Relaxed structures from a DFT study of the aqueous equilibrium [Al(H2O)6]³⁺ + C4H5NO4²⁻ ⇌ [Al(C4H5NO4)(H2O)3]⁺ + 3 H2O; ligand, in any protonation state: L-aspartate

They can include metastable forms and fragments. Learned potentials proposed many of the starting structures.

A dissolved species (1 Al, 4 C, 11 H, 1 N and 7 O atoms, charge +1, singlet), relaxed in B3LYP-D4 in a continuum of water:
24
pbc="F F F"
Al -0.138 0.045 -0.857
N 1.346 0.083 0.492
C 0.797 -0.722 1.611
C -0.179 0.126 2.438
C -1.307 0.818 1.674
O -1.277 0.818 0.375
O -2.204 1.38 2.307
C 0.078 -1.926 0.979
O -0.358 -1.706 -0.224
O -0.083 -2.975 1.599
H 1.621 1.015 0.817
H 2.2 -0.354 0.132
H 1.593 -1.091 2.271
H 0.389 0.923 2.948
H -0.628 -0.489 3.23
O 0.333 1.806 -1.522
O 1.012 -0.642 -2.254
O -1.64 -0.129 -2.052
H 0.333 2.003 -2.475
H -0.088 2.564 -1.08
H 1.166 -0.189 -3.101
H 1.005 -1.597 -2.433
H -2.45 0.374 -1.86
H -1.521 -0.133 -3.016

A dissolved species (1 Al, 4 C, 13 H, 1 N and 8 O atoms, charge +1, singlet), relaxed in B3LYP-D4 in a continuum of water:
27
pbc="F F F"
Al 0.466 1.232 0.828
N -0.788 -1.741 -2.789
C -0.431 -1.051 -1.514
C -0.175 -2.1 -0.424
C -0.367 -1.638 1.016
O -0.327 -0.38 1.286
O -0.558 -2.497 1.884
C 0.783 -0.148 -1.772
O 1.119 0.641 -0.824
O 1.381 -0.233 -2.848
H -0.97 -1.063 -3.541
H -1.633 -2.318 -2.673
H -1.293 -0.425 -1.249
H -0.855 -2.951 -0.574
H 0.85 -2.5 -0.508
O 1.184 2.843 0.556
O 2.105 0.535 1.71
O -1.276 1.77 0.039
O -0.205 1.792 2.636
H -0.857 1.201 3.05
H -1.436 2.725 -0.042
H 2.756 1.2 1.989
H -0.537 2.698 2.752
H 1.173 3.474 1.286
H 2.007 -0.089 2.448
H -0.027 -2.354 -3.115
H -2.09 1.376 0.393

A dissolved species (1 Al, 4 C, 11 H, 1 N and 7 O atoms, charge +1, singlet), relaxed in B3LYP-D4 in a continuum of water:
24
pbc="F F F"
Al -0.197 0.063 -0.872
N 1.332 0.047 0.426
C 0.8 -0.764 1.551
C -0.129 0.092 2.422
C -1.268 0.818 1.707
O -1.279 0.841 0.408
O -2.132 1.386 2.378
C 0.035 -1.943 0.924
O -0.44 -1.693 -0.257
O -0.124 -2.999 1.532
H 1.636 0.968 0.757
H 2.165 -0.402 0.034
H 1.61 -1.16 2.178
H 0.473 0.869 2.923
H -0.564 -0.526 3.22
O 0.284 1.822 -1.531
O 0.851 -0.61 -2.357
O -1.732 -0.077 -2.026
H 0.282 2.018 -2.485
H -0.122 2.585 -1.085
H 1.645 -0.148 -2.676
H 1.046 -1.563 -2.379
H -2.538 0.417 -1.797
H -1.634 -0.041 -2.993

A dissolved species (1 Al, 4 C, 13 H, 1 N and 8 O atoms, charge +1, singlet), relaxed in B3LYP-D4 in a continuum of water:
27
pbc="F F F"
Al -1.006 -0.284 0.129
N 0.882 -0.999 0.085
C 2.01 -0.04 -0.052
C 1.753 0.944 -1.205
C 0.559 1.873 -1.034
O -0.519 1.375 -0.513
O 0.623 3.047 -1.412
C 2.379 0.699 1.246
O 3.493 1.213 1.314
O 1.533 0.772 2.233
H 1.037 -1.587 0.912
H 0.954 -1.654 -0.701
H 2.917 -0.606 -0.309
H 2.653 1.545 -1.38
H 1.573 0.354 -2.121
O -2.864 0.3 0.036
O -0.79 0.08 1.901
O -1.643 -2.068 0.599
O -1.222 -0.957 -1.725
H -0.682 -0.543 -2.42
H -1.373 0.747 2.289
H -3.499 -0.036 0.69
H -1.981 -2.219 1.497
H -3.026 1.255 -0.055
H -2.126 -1.01 -2.079
H -2.132 -2.651 -0.006
H 0.497 0.448 2.084

A dissolved species with 12 outer waters (1 Al, 4 C, 35 H, 1 N and 19 O atoms, charge +1, singlet), relaxed in B3LYP-D4 in a continuum of water:
60
pbc="F F F"
Al 0.208 0.712 0.071
N 1.796 0.953 1.288
C 1.406 0.271 2.541
C 0.452 1.15 3.359
C -0.785 1.665 2.633
O -0.845 1.584 1.35
O -1.698 2.176 3.304
C 0.726 -1.039 2.12
O 0.108 -0.964 0.987
O 0.772 -2.052 2.822
H 2.062 1.929 1.46
H 2.628 0.476 0.909
H 2.28 0.028 3.16
H 1.005 2.041 3.705
H 0.127 0.616 4.263
O 0.483 2.379 -0.874
O 1.296 -0.103 -1.255
O -1.388 0.343 -0.882
H 0.652 2.253 -1.838
H -0.283 3.046 -0.817
H 1.315 0.252 -2.175
H 1.583 -1.053 -1.227
H -2.166 0.957 -0.764
H -1.355 0.07 -1.84
O 2.114 -2.626 -1.048
H 1.885 -3.237 -0.286
H 2.747 -3.098 -1.61
O 3.896 -1.038 0.612
H 3.35 -1.591 0.016
H 4.662 -0.785 0.077
O -4.095 2.33 2.013
H -4.484 3.198 2.2
H -3.222 2.33 2.486
O -1.698 -2.811 0.033
H -2.585 -2.434 0.132
H -1.08 -2.161 0.446
O 0.809 1.375 -3.419
H 1.33 1.537 -4.219
H 0.059 0.787 -3.671
O 2.341 3.947 0.655
H 1.785 3.499 -0.013
H 3.203 4.055 0.225
O 1.505 -4.157 1.048
H 0.693 -4.68 0.843
H 1.214 -3.51 1.724
O -0.426 -2.89 -2.446
H 0.484 -2.826 -2.094
H -0.979 -2.892 -1.631
O -1.513 4.031 -0.732
H -2.285 3.412 -0.746
H -1.602 4.578 -1.528
O -1.176 -0.49 -3.409
H -0.882 -1.412 -3.165
H -1.989 -0.589 -3.927
O -3.393 2.066 -0.56
H -4.178 1.996 -1.124
H -3.722 2.151 0.379
O -0.911 -5.393 0.488
H -1.311 -4.508 0.311
H -0.926 -5.852 -0.365
